Relaxed surfaces of IrNi7As7TeSe8 (P1)

Miller indices refer to the conventional cell with roughly a = 5.9 Å, b = 8.3 Å, c = 8.3 Å, alpha = 90.0°, beta = 90.0°, gamma = 90.0°. A slab's termination, or an adsorbate's site, needn't be the most stable one. Unless it was free, the lattice is the bulk crystal's, which may come from another functional.

A (100) slab (14 As, 2 Ir, 14 Ni, 16 Se and 2 Te atoms), relaxed in RPBE with the first 24 atoms held:
48
Lattice="8.4628 0 0 0.0061 8.4782 0 0 0 24.7994" pbc="T T F"
Se 6.347 0.931 5.87
Se 3.254 1.956 5.938
Se 2.164 5.102 5.933
Se 7.441 6.155 5.897
Ir 0.031 8.336 6.695
Ni 4.202 4.079 6.766
Ni 0.049 4.15 6.775
Ni 4.289 8.38 6.779
As 1.132 2.027 7.225
As 6.333 3.052 7.238
As 5.32 6.206 7.235
As 2.163 7.221 7.245
As 4.123 1.039 8.874
As 3.108 4.226 8.87
As 8.403 5.23 8.893
Te 7.297 8.46 8.93
Ni 2.06 2.129 9.611
Ni 6.215 2.183 9.617
Ni 2.044 6.307 9.621
Ni 6.258 6.26 9.624
Se 5.131 4.229 10.343
Se 8.387 3.217 10.354
Se 4.141 7.467 10.36
Se 1.045 8.465 10.376
Se 6.245 1.137 11.94
Se 3.084 2.115 11.902
Se 2.059 5.315 11.907
Se 7.271 6.29 11.925
Ni 8.39 4.205 12.649
Ni 4.176 4.244 12.653
Ni 4.149 8.444 12.651
Ir 8.457 8.476 12.666
As 1.043 2.135 13.321
As 5.216 6.325 13.346
As 2.091 7.348 13.349
As 6.281 3.191 13.364
As 4.234 0.912 14.989
As 3.237 4.132 15.004
As 0.03 5.115 14.994
Te 7.473 8.359 15.142
Ni 2.124 1.987 15.467
Ni 6.343 2.13 15.501
Ni 6.289 6.118 15.478
Ni 2.199 6.274 15.469
Se 0.073 3.026 16.33
Se 4.282 7.231 16.336
Se 5.327 4.095 16.375
Se 1.411 8.357 16.443

A (100) slab with H added as an adsorbate (14 As, 1 H, 2 Ir, 14 Ni, 16 Se and 2 Te atoms), relaxed in RPBE with the first 24 atoms held:
49
Lattice="8.4628 0 0 0.0061 8.4782 0 0 0 24.7994" pbc="T T F"
Se 1.373 8.348 5.834
Se 0.052 3.018 5.93
Se 5.309 4.087 5.888
Se 4.261 7.226 5.925
Ni 2.106 1.978 6.794
Ni 6.324 2.119 6.767
Ni 6.275 6.112 6.783
Ni 2.176 6.263 6.79
Te 7.459 8.356 7.165
As 4.212 0.902 7.279
As 3.216 4.125 7.261
As 0.01 5.102 7.271
As 1.04 2.141 8.934
As 6.242 3.196 8.886
As 5.193 6.317 8.894
As 2.067 7.328 8.904
Ni 4.153 4.236 9.625
Ni 8.38 4.202 9.62
Ni 4.138 8.44 9.612
Ir 8.445 0 9.657
Se 6.224 1.15 10.349
Se 7.253 6.292 10.347
Se 3.075 2.124 10.376
Se 2.041 5.312 10.376
Se 8.381 3.231 11.936
Se 5.137 4.223 11.942
Se 4.129 7.47 11.921
Se 0.998 8.466 11.925
Ni 2.027 6.319 12.646
Ni 2.031 2.14 12.678
Ni 6.218 2.166 12.696
Ni 6.238 6.266 12.664
As 4.112 1.063 13.369
As 3.07 4.234 13.365
As 8.394 5.258 13.364
Te 7.289 8.433 13.387
As 5.328 6.231 15.047
As 2.156 7.249 15.023
As 1.139 2.048 15.092
As 6.353 3.057 15.056
Ni 4.211 4.104 15.474
Ni 0.058 4.187 15.5
Ni 4.308 8.42 15.486
Ir 0.065 8.376 15.709
Se 3.305 2.005 16.307
Se 2.185 5.124 16.323
Se 7.417 6.166 16.401
Se 6.345 0.999 16.489
H 0.703 8.458 17.185

A (100) slab with H added as an adsorbate (14 As, 1 H, 2 Ir, 14 Ni, 16 Se and 2 Te atoms), relaxed in RPBE with the first 24 atoms held:
49
Lattice="8.4628 0 0 0.0061 8.4782 0 0 0 24.7994" pbc="T T F"
Se 6.347 0.931 5.87
Se 3.254 1.956 5.938
Se 2.164 5.102 5.933
Se 7.441 6.155 5.897
Ir 0.031 8.336 6.695
Ni 4.202 4.079 6.766
Ni 0.049 4.15 6.775
Ni 4.289 8.38 6.779
As 1.132 2.027 7.225
As 6.333 3.052 7.238
As 5.32 6.206 7.235
As 2.163 7.221 7.245
As 4.123 1.039 8.874
As 3.108 4.226 8.87
As 8.403 5.23 8.893
Te 7.297 8.46 8.93
Ni 2.06 2.129 9.611
Ni 6.215 2.183 9.617
Ni 2.044 6.307 9.621
Ni 6.258 6.26 9.624
Se 5.131 4.229 10.343
Se 8.387 3.217 10.354
Se 4.141 7.467 10.36
Se 1.045 8.465 10.376
Se 6.239 1.126 11.948
Se 3.083 2.122 11.901
Se 2.055 5.32 11.907
Se 7.269 6.292 11.928
Ni 4.168 4.247 12.644
Ni 8.381 4.208 12.644
Ni 4.143 8.44 12.667
Ir 8.462 8.473 12.673
As 1.037 2.141 13.316
As 5.213 6.327 13.346
As 6.269 3.198 13.362
As 2.086 7.323 13.371
As 4.203 0.923 14.983
As 3.22 4.128 14.987
As 8.443 5.106 14.994
Te 7.455 8.369 15.144
Ni 2.088 2.002 15.473
Ni 6.313 2.139 15.499
Ni 6.255 6.133 15.491
Ni 2.13 6.251 15.536
Se 0.036 3.027 16.336
Se 4.265 7.267 16.322
Se 5.287 4.099 16.39
Se 1.333 8.398 16.488
H 1.949 5.581 16.846

A (100) slab with S added as an adsorbate (14 As, 2 Ir, 14 Ni, 1 S, 16 Se and 2 Te atoms), relaxed in RPBE with the first 24 atoms held:
49
Lattice="8.4628 0 0 0.0061 8.4782 0 0 0 24.7994" pbc="T T F"
Se 1.373 8.348 5.834
Se 0.052 3.018 5.93
Se 5.309 4.087 5.888
Se 4.261 7.226 5.925
Ni 2.106 1.978 6.794
Ni 6.324 2.119 6.767
Ni 6.275 6.112 6.783
Ni 2.176 6.263 6.79
Te 7.459 8.356 7.165
As 4.212 0.902 7.279
As 3.216 4.125 7.261
As 0.01 5.102 7.271
As 1.04 2.141 8.934
As 6.242 3.196 8.886
As 5.193 6.317 8.894
As 2.067 7.328 8.904
Ni 4.153 4.236 9.625
Ni 8.38 4.202 9.62
Ni 4.138 8.44 9.612
Ir 8.445 0 9.657
Se 6.224 1.15 10.349
Se 7.253 6.292 10.347
Se 3.075 2.124 10.376
Se 2.041 5.312 10.376
Se 0.994 0.005 11.955
Se 8.363 3.27 11.961
Se 5.126 4.262 11.95
Se 4.124 7.496 11.98
Ni 2 6.305 12.494
Ni 2.034 2.182 12.691
Ni 6.198 2.209 12.718
Ni 6.24 6.328 12.685
As 3.04 4.312 13.344
As 8.42 5.351 13.333
As 4.102 1.096 13.424
Te 7.303 0.023 13.47
As 6.309 3.193 15.038
As 5.275 6.38 15.041
As 1.118 2.18 15.075
Ni 0.028 4.329 15.49
Ni 4.163 4.264 15.47
Ni 4.341 0.119 15.61
Ir 8.429 0.064 15.781
As 2.238 7.565 16.06
Se 3.301 2.18 16.359
Se 7.334 6.271 16.4
Se 6.326 1.205 16.549
Se 2.13 5.084 16.48
S 1.238 8.421 17.851

A (100) slab with S added as an adsorbate (14 As, 2 Ir, 14 Ni, 1 S, 16 Se and 2 Te atoms), relaxed in RPBE with the first 24 atoms held:
49
Lattice="8.4628 0 0 0.0061 8.4782 0 0 0 24.7994" pbc="T T F"
Se 6.347 0.931 5.87
Se 3.254 1.956 5.938
Se 2.164 5.102 5.933
Se 7.441 6.155 5.897
Ir 0.031 8.336 6.695
Ni 4.202 4.079 6.766
Ni 0.049 4.15 6.775
Ni 4.289 8.38 6.779
As 1.132 2.027 7.225
As 6.333 3.052 7.238
As 5.32 6.206 7.235
As 2.163 7.221 7.245
As 4.123 1.039 8.874
As 3.108 4.226 8.87
As 8.403 5.23 8.893
Te 7.297 8.46 8.93
Ni 2.06 2.129 9.611
Ni 6.215 2.183 9.617
Ni 2.044 6.307 9.621
Ni 6.258 6.26 9.624
Se 5.131 4.229 10.343
Se 8.387 3.217 10.354
Se 4.141 7.467 10.36
Se 1.045 8.465 10.376
Se 3.049 2.139 11.94
Se 6.209 1.142 11.951
Se 2.036 5.322 11.984
Se 7.215 6.314 11.958
Ni 4.178 4.269 12.504
Ir 8.423 0.013 12.691
Ni 8.329 4.217 12.655
Ni 4.095 8.448 12.683
As 6.189 3.238 13.331
As 5.12 6.304 13.335
As 1.003 2.162 13.356
As 2.037 7.335 13.452
As 4.089 0.991 14.983
As 8.312 5.137 14.966
Te 7.352 8.415 15.125
Ni 6.189 2.193 15.477
Ni 6.149 6.175 15.488
Ni 1.934 1.969 15.572
Ni 2.021 6.378 15.671
As 2.948 4.122 15.892
Se 8.334 3.036 16.343
Se 4.234 7.416 16.354
Se 5.371 4.156 16.555
Se 1.148 8.438 16.592
S 2.049 5.177 17.61

A (100) slab (14 As, 2 Ir, 14 Ni, 16 Se and 2 Te atoms), relaxed in RPBE with the first 24 atoms held:
48
Lattice="8.4628 0 0 0.0061 8.4782 0 0 0 24.7994" pbc="T T F"
Se 1.373 8.348 5.834
Se 0.052 3.018 5.93
Se 5.309 4.087 5.888
Se 4.261 7.226 5.925
Ni 2.106 1.978 6.794
Ni 6.324 2.119 6.767
Ni 6.275 6.112 6.783
Ni 2.176 6.263 6.79
Te 7.459 8.356 7.165
As 4.212 0.902 7.279
As 3.216 4.125 7.261
As 0.01 5.102 7.271
As 1.04 2.141 8.934
As 6.242 3.196 8.886
As 5.193 6.317 8.894
As 2.067 7.328 8.904
Ni 4.153 4.236 9.625
Ni 8.38 4.202 9.62
Ni 4.138 8.44 9.612
Ir 8.445 0 9.657
Se 6.224 1.15 10.349
Se 7.253 6.292 10.347
Se 3.075 2.124 10.376
Se 2.041 5.312 10.376
Se 8.377 3.226 11.922
Se 5.127 4.23 11.927
Se 4.146 7.479 11.919
Se 1.005 8.465 11.925
Ni 2.035 6.31 12.643
Ni 2.039 2.14 12.663
Ni 6.208 2.182 12.679
Ni 6.244 6.269 12.657
As 8.399 5.25 13.35
As 4.117 1.068 13.366
As 3.074 4.229 13.357
Te 7.268 8.448 13.394
As 1.121 2.035 15.048
As 6.328 3.062 15.037
As 5.307 6.211 15.039
As 2.156 7.231 15.025
Ni 4.189 4.086 15.48
Ni 0.041 4.165 15.483
Ni 4.285 8.394 15.477
Ir 0.029 8.342 15.602
Se 3.253 1.967 16.312
Se 2.16 5.106 16.322
Se 6.338 0.946 16.417
Se 7.43 6.156 16.377
